Relaxed structures from a DFT study of the gas-phase silylation SnCl2 + SiH4 → Sn(SiH3)Cl + HCl

They can include metastable forms and fragments. Learned potentials proposed many of the starting structures.

The products' complex (2 Cl, 4 H, 1 Si and 1 Sn atoms, singlet), relaxed in ωB97X-D3(BJ):
8
pbc="F F F"
Sn -1.561 -0.206 0.957
Cl -0.63 -2.371 0.428
Cl -1.561 -0.16 -2.082
Si 0.812 0.851 0.648
H -0.971 -1.267 -1.762
H 0.78 2.333 0.473
H 1.626 0.564 1.866
H 1.504 0.256 -0.528
